Relaxed structures from a DFT study of WCl2 adsorbed on W(110)

They can include metastable forms and reference structures, such as a clean host or a free molecule. Learned potentials proposed many of the starting structures, and made any amorphous part.

A slab (Cl2W65), relaxed in rev-vdW-DF2 with the first 32 atoms held:
67
Lattice="10.9878 0 0 -3.6626 10.3594 0 0 0 22.5" pbc="T T F"
W 0 0 6
W 2.747 0 6
W 5.494 0 6
W 8.241 0 6
W -0.916 2.59 6
W 1.831 2.59 6
W 4.578 2.59 6
W 7.325 2.59 6
W -1.831 5.18 6
W 0.916 5.18 6
W 3.663 5.18 6
W 6.41 5.18 6
W -2.747 7.769 6
W 0 7.769 6
W 2.747 7.769 6
W 5.494 7.769 6
W 0.916 1.295 8.243
W 3.663 1.295 8.243
W 6.41 1.295 8.243
W 9.156 1.295 8.243
W 0 3.885 8.243
W 2.747 3.885 8.243
W 5.494 3.885 8.243
W 8.241 3.885 8.243
W -0.916 6.475 8.243
W 1.831 6.475 8.243
W 4.578 6.475 8.243
W 7.325 6.475 8.243
W -1.831 9.064 8.243
W 0.916 9.064 8.243
W 3.663 9.064 8.243
W 6.41 9.064 8.243
W 2.747 0 10.488
W 5.489 0.003 10.491
W 8.241 0 10.496
W 1.824 2.594 10.498
W 4.568 2.597 10.492
W 7.321 2.594 10.491
W 10.058 2.569 10.455
W -1.825 5.174 10.498
W 0.916 5.18 10.487
W 3.656 5.186 10.498
W 6.409 5.18 10.488
W -2.737 7.763 10.492
W 0.008 7.765 10.498
W 2.761 7.79 10.455
W 5.498 7.766 10.491
W -3.657 10.357 10.491
W 9.157 1.296 12.639
W 3.662 9.064 12.639
W 0.914 1.276 12.653
W 3.661 1.293 12.65
W 6.406 1.298 12.661
W -0.012 3.869 12.687
W 5.495 3.887 12.65
W 8.224 3.877 12.653
W 1.843 6.491 12.687
W 4.595 6.482 12.653
W 7.324 6.473 12.65
W -1.83 9.067 12.65
W 0.917 9.083 12.653
W 6.413 9.062 12.661
W 2.771 3.868 12.76
W -0.94 6.492 12.76
W 0.916 5.18 14.642
Cl 2.742 3.887 15.354
Cl -0.912 6.472 15.354

A slab (Cl2W65), relaxed in rev-vdW-DF2 with the first 32 atoms held:
67
Lattice="10.9878 0 0 -3.6626 10.3594 0 0 0 22.5" pbc="T T F"
W 0 0 6
W 2.747 0 6
W 5.494 0 6
W 8.241 0 6
W -0.916 2.59 6
W 1.831 2.59 6
W 4.578 2.59 6
W 7.325 2.59 6
W -1.831 5.18 6
W 0.916 5.18 6
W 3.663 5.18 6
W 6.41 5.18 6
W -2.747 7.769 6
W 0 7.769 6
W 2.747 7.769 6
W 5.494 7.769 6
W 0.916 1.295 8.243
W 3.663 1.295 8.243
W 6.41 1.295 8.243
W 9.156 1.295 8.243
W 0 3.885 8.243
W 2.747 3.885 8.243
W 5.494 3.885 8.243
W 8.241 3.885 8.243
W -0.916 6.475 8.243
W 1.831 6.475 8.243
W 4.578 6.475 8.243
W 7.325 6.475 8.243
W -1.831 9.064 8.243
W 0.916 9.064 8.243
W 3.663 9.064 8.243
W 6.41 9.064 8.243
W 10.983 0.002 10.482
W -0.911 2.588 10.482
W 1.834 2.592 10.486
W 4.603 2.598 10.486
W 7.338 2.615 10.458
W -1.823 5.187 10.495
W 0.921 5.182 10.491
W 3.672 5.173 10.502
W 6.404 5.184 10.497
W 0.006 7.765 10.497
W 2.738 7.776 10.502
W 5.488 7.767 10.491
W 8.233 7.762 10.495
W -0.929 10.334 10.458
W 1.807 10.351 10.487
W 4.576 10.357 10.486
W 8.251 3.88 12.628
W -1.841 9.069 12.628
W 0.878 1.298 12.668
W 3.584 1.302 12.654
W 6.488 1.288 12.655
W 9.194 1.291 12.668
W -0.001 3.884 12.661
W 2.703 3.889 12.661
W -0.911 6.479 12.654
W 1.834 6.474 12.659
W 4.576 6.475 12.658
W 7.321 6.47 12.654
W 3.707 9.06 12.661
W 6.41 9.065 12.661
W 5.478 3.858 12.772
W 0.932 9.09 12.772
W 5.034 1.295 14.654
Cl 5.297 3.546 15.354
Cl 1.11 9.402 15.354
